Relaxed structures: Fm-3m KBr(110) on Fm-3m BaO(100)

3 cells of KBr(110) on 6 of BaO(100), with [1-1-2] along [011]; the film is strained by +3.2% and −2.7% in the plane and −0.5% along its normal. The learned potential PET-MAD placed the film on the substrate, for up to three pairs of terminations. DFT then relaxed up to 6 Å on each side of the interface, with the rest of the substrate held and the rest of the film rigid, and the same atoms of each slab alone.

The interface (42 Ba, 24 Br, 24 K and 42 O atoms), relaxed in r2SCAN+rVV10:
132
Lattice="7.8013 0 0 0 11.702 0 0 0 50.4" pbc="T T F"
Ba -0.001 3.9 7.347
Ba 3.9 3.9 7.347
Ba -0.001 7.8 7.347
Ba 3.9 7.8 7.347
Ba -0.001 11.701 7.347
Ba 3.9 11.701 7.347
O 1.946 1.942 7.485
O 5.846 1.942 7.485
O 1.946 5.843 7.485
O 5.846 5.843 7.485
O 1.946 9.743 7.485
O 5.846 9.743 7.485
O 3.893 0.004 10.018
O 7.794 0.004 10.018
O 3.893 3.905 10.018
O 7.794 3.905 10.018
O 3.893 7.806 10.018
O 7.794 7.806 10.018
Ba 1.953 1.954 10.076
Ba 5.854 1.954 10.076
Ba 1.953 5.855 10.076
Ba 5.854 5.855 10.076
Ba 1.953 9.755 10.076
Ba 5.854 9.755 10.076
Ba 0 0 12.857
Ba 3.901 0 12.857
O 1.95 1.95 12.857
O 5.851 1.95 12.857
Ba 0 3.901 12.857
Ba 3.901 3.901 12.857
O 1.95 5.851 12.857
O 5.851 5.851 12.857
Ba 0 7.801 12.857
Ba 3.901 7.801 12.857
O 1.95 9.752 12.857
O 5.851 9.752 12.857
O 0 0 15.615
O 3.901 0 15.615
Ba 1.95 1.95 15.615
Ba 5.851 1.95 15.615
O 0 3.901 15.615
O 3.901 3.901 15.615
Ba 1.95 5.851 15.615
Ba 5.851 5.851 15.615
O 0 7.801 15.615
O 3.901 7.801 15.615
Ba 1.95 9.752 15.615
Ba 5.851 9.752 15.615
Ba 0 0 18.373
Ba 3.901 0 18.373
O 1.95 1.95 18.373
O 5.851 1.95 18.373
Ba 0 3.901 18.373
Ba 3.901 3.901 18.373
O 1.95 5.851 18.373
O 5.851 5.851 18.373
Ba 0 7.801 18.373
Ba 3.901 7.801 18.373
O 1.95 9.752 18.373
O 5.851 9.752 18.373
Ba 5.855 1.95 21.128
Ba 1.949 5.851 21.101
Ba 5.848 9.753 21.124
O 0.042 0.026 21.234
Ba 1.957 1.941 21.191
O 3.918 3.918 21.217
O 7.792 3.896 21.198
Ba 5.849 5.852 21.173
O 3.913 7.811 21.191
O 7.786 7.785 21.219
Ba 1.946 9.761 21.19
O 3.863 11.676 21.245
O 1.976 5.877 23.626
O 5.823 2.043 23.668
O 5.917 9.694 23.664
Ba 3.882 3.933 23.828
Ba 0.015 7.778 23.827
Ba 7.742 0.039 23.906
O 2.076 1.896 23.923
Ba 0.014 3.881 23.921
Ba 3.878 7.817 23.92
O 1.856 9.819 23.936
Ba 3.967 11.661 23.912
O 5.867 5.854 24.021
K 3.102 1.97 26.914
K 5.89 5.874 26.855
K 0.894 9.778 26.901
Br 5.898 0.035 26.975
Br 0.672 3.987 27.181
Br 3.344 7.796 27.197
Br 1.994 0.03 29.228
K 7.145 1.968 29.241
Br 4.561 3.906 29.168
Br 7.233 7.858 29.167
K 4.659 9.811 29.25
K 1.999 5.888 29.315
Br 5.898 0.035 31.549
K 3.298 1.986 31.549
Br 0.697 3.936 31.549
K 5.898 5.886 31.549
Br 3.298 7.837 31.549
K 0.697 9.787 31.549
Br 1.998 0.035 33.852
K 7.199 1.986 33.852
Br 4.598 3.936 33.852
K 1.998 5.886 33.852
Br 7.199 7.837 33.852
K 4.598 9.787 33.852
Br 5.898 0.035 36.155
K 3.298 1.986 36.155
Br 0.697 3.936 36.155
K 5.898 5.886 36.155
Br 3.298 7.837 36.155
K 0.697 9.787 36.155
Br 1.998 0.035 38.458
K 7.199 1.986 38.458
Br 4.598 3.936 38.458
K 1.998 5.886 38.458
Br 7.199 7.837 38.458
K 4.598 9.787 38.458
Br 5.903 0.031 40.771
K 3.306 1.987 40.808
Br 0.702 3.932 40.771
K 5.906 5.888 40.808
Br 3.303 7.832 40.771
K 0.705 9.789 40.808
Br 2.01 0.037 43.027
K 7.203 1.978 42.963
Br 4.611 3.938 43.027
K 2.002 5.878 42.963
Br 7.211 7.839 43.027
K 4.603 9.779 42.963

The strained slab of Fm-3m KBr(110) alone (24 Br and 24 K atoms), relaxed in r2SCAN+rVV10:
48
Lattice="7.8013 0 0 0 11.702 0 0 0 30.24" pbc="T T F"
Br 5.899 0.044 7.09
Br 0.698 3.944 7.094
Br 3.296 7.844 7.092
K 3.292 1.988 7.162
K 5.892 5.887 7.161
K 0.693 9.787 7.161
K 7.194 1.994 9.311
K 1.994 5.896 9.317
K 4.596 9.799 9.311
Br 1.991 0.04 9.363
Br 4.591 3.942 9.362
Br 7.189 7.841 9.362
Br 5.888 0.045 11.671
K 3.288 1.995 11.671
Br 0.687 3.945 11.671
K 5.888 5.896 11.671
Br 3.288 7.846 11.671
K 0.687 9.796 11.671
Br 1.988 0.045 13.974
K 7.189 1.995 13.974
Br 4.588 3.945 13.974
K 1.988 5.896 13.974
Br 7.189 7.846 13.974
K 4.588 9.796 13.974
Br 5.888 0.045 16.278
K 3.288 1.995 16.278
Br 0.687 3.945 16.278
K 5.888 5.896 16.278
Br 3.288 7.846 16.278
K 0.687 9.796 16.278
Br 1.988 0.045 18.581
K 7.189 1.995 18.581
Br 4.588 3.945 18.581
K 1.988 5.896 18.581
Br 7.189 7.846 18.581
K 4.588 9.796 18.581
Br 5.893 0.041 20.893
K 3.296 1.997 20.931
Br 0.692 3.941 20.893
K 5.896 5.897 20.931
Br 3.292 7.842 20.893
K 0.695 9.798 20.931
Br 2 0.047 23.15
K 7.193 1.987 23.086
Br 4.601 3.947 23.15
K 1.992 5.888 23.086
Br 7.201 7.848 23.15
K 4.593 9.788 23.086
